Relaxed structures: Pn-3m SiC2N4(100) on P21/c HfO2(11-1)

2 cells of SiC2N4(100) on 2 of HfO2(11-1), with [010] along [101]; the film is strained by +1.2% and −2.3% in the plane and +1.3% along its normal. The learned potential PET-MAD placed the film on the substrate, for up to three pairs of terminations. DFT then relaxed up to 6 Å on each side of the interface, with the rest of the substrate held and the rest of the film rigid, and the same atoms of each slab alone.

The interface (24 C, 48 Hf, 48 N, 96 O and 12 Si atoms), relaxed in r2SCAN+rVV10:
228
Lattice="6.7011 0 0 -0.268 13.0119 0 0 0 51.2" pbc="T T F"
O 4.355 2.137 6.716
O 0.871 8.643 6.716
O 1.393 1.304 7.163
O 4.61 7.81 7.163
O 6.086 4.485 7.262
O 2.601 10.991 7.262
Hf 6.097 2.254 7.612
Hf 2.613 8.76 7.612
O 5.948 0.157 7.666
O 2.463 6.662 7.666
O 3.078 4.288 7.825
O 6.294 10.794 7.825
Hf 4.458 5.872 7.886
Hf 0.974 12.378 7.886
Hf 2.988 2.244 8.147
Hf 6.205 8.75 8.147
Hf 1.156 5.16 8.172
Hf 4.373 11.666 8.172
O 3.2 0.106 8.67
O 6.416 6.612 8.67
O 1.008 3.191 8.875
O 4.224 9.697 8.875
O 4.912 2.403 9.207
O 1.428 8.909 9.207
O 4.22 6.134 9.847
O 0.735 12.64 9.847
O 1.455 5.437 10.23
O 4.672 11.943 10.23
O 2.738 2.02 10.447
O 5.955 8.526 10.447
Hf 6.169 6.36 10.771
Hf 2.684 12.866 10.771
O 5.993 4.32 10.926
O 2.509 10.826 10.926
Hf 1.229 3.392 11.01
Hf 4.445 9.898 11.01
Hf 4.686 2.76 11.2
Hf 1.202 9.266 11.2
O 6.627 1.845 11.313
O 3.143 8.351 11.313
Hf 2.943 6.339 11.477
Hf 6.16 12.845 11.477
O 3.189 4.167 11.776
O 6.406 10.673 11.776
O 4.451 0.744 11.984
O 0.967 7.249 11.984
O 4.879 6.458 12.355
O 1.394 12.964 12.355
O 1.018 3.814 13.024
O 4.235 10.32 13.024
O 4.93 3.023 13.395
O 1.446 9.529 13.395
O 2.709 6.116 13.603
O 5.926 12.622 13.603
Hf 2.956 3.932 13.913
Hf 6.173 10.438 13.913
O 2.761 1.908 14.053
O 5.977 8.414 14.053
Hf 4.698 1.02 14.173
Hf 1.214 7.525 14.173
Hf 1.467 0.35 14.344
Hf 4.683 6.856 14.344
O -0.08 5.967 14.464
O 3.136 12.473 14.464
Hf 6.426 3.943 14.604
Hf 2.941 10.449 14.604
O -0.029 1.759 14.914
O 3.188 8.265 14.914
O 4.452 4.853 15.123
O 0.967 11.358 15.123
O 1.662 4.062 15.493
O 4.879 10.568 15.493
O 4.503 1.417 16.162
O 1.018 7.923 16.162
O 1.714 0.626 16.533
O 4.93 7.132 16.533
O 6.194 3.72 16.742
O 2.709 10.225 16.742
Hf 6.441 1.535 17.051
Hf 2.956 8.041 17.051
O 2.761 6.017 17.192
O 5.977 12.523 17.192
Hf 4.698 5.129 17.311
Hf 1.214 11.635 17.311
Hf 1.467 4.459 17.483
Hf 4.683 10.965 17.483
O 3.404 3.57 17.602
O -0.08 10.076 17.602
Hf 3.209 1.546 17.743
Hf 6.426 8.052 17.743
O -0.029 5.868 18.052
O 3.188 12.374 18.052
O 1.235 2.456 18.261
O 4.452 8.962 18.261
O 5.147 1.665 18.631
O 1.662 8.171 18.631
O 4.503 5.526 19.301
O 1.018 12.032 19.301
O 1.709 4.757 19.659
O 4.925 11.247 19.686
O 2.971 1.314 19.878
O 6.197 7.819 19.89
Hf 6.457 5.645 20.175
Hf 2.939 12.152 20.206
O 6.244 3.631 20.284
O 2.75 10.116 20.308
Hf 1.477 2.727 20.44
Hf 4.69 9.242 20.458
Hf 4.942 2.101 20.629
Hf 1.467 8.562 20.627
O 0.19 1.186 20.771
O 3.412 7.672 20.752
Hf 3.206 5.636 20.881
Hf 6.437 12.163 20.887
O 3.425 3.482 21.141
O -0.039 9.96 21.206
O 4.73 0.089 21.41
O 1.25 6.533 21.444
O 5.162 5.767 21.779
O 1.655 12.234 21.781
O 1.255 3.209 22.424
O 4.475 9.736 22.439
O 5.157 2.461 22.803
O 1.687 8.816 22.772
O 3.021 5.35 23.045
O 6.133 11.926 22.993
O 2.981 1.196 23.262
Hf 3.192 3.212 23.339
Hf 6.439 9.769 23.34
Hf 4.95 0.389 23.484
O 6.251 7.733 23.479
Hf 1.557 6.83 23.601
Hf 4.983 6.189 23.695
Hf 1.367 12.701 23.81
Hf 3.135 9.825 23.946
O 0.174 5.328 24.032
O 3.454 11.864 23.993
Hf 0.191 3.204 24.121
O 3.537 7.587 24.083
O 0.086 1.089 24.225
O 1.234 10.697 24.352
O 1.973 3.306 24.897
O 4.773 4.053 24.872
O 5.097 9.902 25.041
N 1.313 7.582 25.659
N 2.143 0.251 25.875
C 3.084 0.968 25.924
N 4.17 1.607 25.856
C 2.101 8.401 26.025
N 2.881 9.35 26.246
Si 4.66 3.186 26.282
Si 4.516 9.768 26.553
N 6.321 2.908 26.732
N 5.289 8.567 27.442
N 4.474 11.246 27.396
C 0.242 2.162 27.496
N 3.823 4.054 27.47
C 3.298 5.072 27.87
C 6.356 8.275 27.934
C 3.603 11.902 27.939
N 0.88 1.474 28.243
N 2.802 6.083 28.302
N 0.701 7.982 28.433
N 2.799 12.594 28.499
Si 1.9 0.528 29.257
Si 1.777 7.018 29.279
N 2.781 1.617 30.195
N 0.843 5.958 30.177
N 2.647 8.123 30.195
N 0.709 12.464 30.177
C 3.517 2.168 30.975
C 0.115 5.401 30.952
C 3.382 8.674 30.975
C -0.019 11.907 30.952
N 6.086 4.846 31.731
N 5.952 11.352 31.731
N 4.252 2.708 31.755
N 4.118 9.214 31.755
Si 5.169 3.786 32.675
Si 5.035 10.292 32.675
N 6.114 2.735 33.595
N 4.237 4.848 33.6
N 5.98 9.241 33.595
N 4.103 11.354 33.6
C 0.174 2.156 34.325
C 3.471 5.42 34.333
C 0.041 8.662 34.325
C 3.337 11.926 34.333
N 0.94 1.59 35.062
N 2.709 6 35.057
N 0.806 8.096 35.062
N 2.575 12.506 35.057
Si 1.886 0.536 35.981
Si 1.752 7.042 35.981
N 2.781 1.617 36.92
N 0.843 5.958 36.903
N 2.647 8.123 36.92
N 0.709 12.464 36.903
C 3.517 2.168 37.7
C 0.115 5.401 37.678
C 3.382 8.674 37.7
C -0.019 11.907 37.678
N 4.252 2.708 38.481
N 6.086 4.846 38.457
N 4.118 9.214 38.481
N 5.952 11.352 38.457
Si 5.264 3.701 39.353
Si 5.13 10.207 39.353
N 6.417 2.733 40.138
N 6.283 9.239 40.138
N 4.352 4.552 40.522
N 4.218 11.058 40.522
C 3.312 5.1 40.719
C 3.178 11.606 40.719
C 6.653 1.733 40.751
C 6.519 8.239 40.751
N 2.307 5.771 40.874
N 2.173 12.277 40.874
N 0.192 0.733 41.386
N 0.058 7.239 41.386
Si 0.86 5.831 41.695
Si 0.726 12.337 41.695
N 0.405 4.658 42.68
N 0.271 11.164 42.68
C 6.045 4.588 43.443
C 5.911 11.094 43.443
N 5.122 4.453 44.161
N 4.988 10.959 44.161

The strained slab of Pn-3m SiC2N4(100) alone (24 C, 48 N and 12 Si atoms), relaxed in r2SCAN+rVV10:
84
Lattice="6.7011 0 0 -0.268 13.0119 0 0 0 33.6" pbc="T T F"
N 1.294 8.54 7.307
N 1.929 0.952 7.523
C 2.397 8.655 7.672
C 2.494 1.907 7.886
N 3.619 8.702 8.123
N 3.028 2.995 8.359
Si 4.399 9.88 8.864
Si 4.405 3.34 9.076
N 5.746 2.382 9.211
N 3.819 11.393 9.194
N 5.873 9.651 9.564
C 3.315 12.282 9.832
C 0.023 2.164 9.898
N 4.577 4.799 9.869
C 0.081 8.959 9.965
C 3.794 5.673 10.214
N 0.999 8.35 10.428
N 3.149 0.184 10.478
N 0.982 1.953 10.578
N 3.108 6.571 10.591
Si 2.068 1.016 11.457
Si 1.984 7.479 11.46
N 2.981 2.082 12.388
N 1.044 6.423 12.37
N 2.847 8.588 12.388
N 0.91 12.929 12.37
C 0.315 5.865 13.145
C 0.181 12.371 13.145
C 3.717 2.632 13.168
C 3.583 9.138 13.168
N 4.452 3.172 13.948
N 6.287 5.31 13.924
N 4.319 9.678 13.948
N 6.153 11.816 13.924
Si 5.37 4.251 14.868
Si 5.236 10.757 14.868
N 6.315 3.199 15.788
N 4.438 5.313 15.793
N 6.181 9.705 15.788
N 4.304 11.819 15.793
C 0.375 2.621 16.517
C 3.672 5.885 16.526
C 0.241 9.127 16.517
C 3.538 12.391 16.526
N 1.14 2.054 17.255
N 2.91 6.465 17.25
N 1.006 8.56 17.255
N 2.776 12.971 17.25
Si 2.087 1 18.174
Si 1.953 7.506 18.174
N 2.981 2.082 19.113
N 1.044 6.423 19.095
N 2.847 8.588 19.113
N 0.91 12.929 19.095
C 3.717 2.632 19.893
C 0.315 5.865 19.87
C 3.583 9.138 19.893
C 0.181 12.371 19.87
N 6.287 5.31 20.65
N 6.153 11.816 20.65
N 4.452 3.172 20.673
N 4.319 9.678 20.673
Si 5.465 4.166 21.546
Si 5.331 10.672 21.546
N 6.617 3.197 22.331
N 6.483 9.703 22.331
N 4.552 5.017 22.714
N 4.418 11.523 22.714
C 0.153 2.198 22.944
C 3.512 5.565 22.912
C 0.019 8.704 22.944
C 3.378 12.071 22.912
N 2.507 6.236 23.067
N 2.373 12.741 23.067
N 0.392 1.197 23.579
N 0.258 7.703 23.579
Si 1.06 6.296 23.888
Si 0.926 12.802 23.888
N 0.606 5.123 24.873
N 0.472 11.629 24.873
C 6.245 5.053 25.636
C 6.111 11.559 25.636
N 5.322 4.918 26.354
N 5.188 11.424 26.354
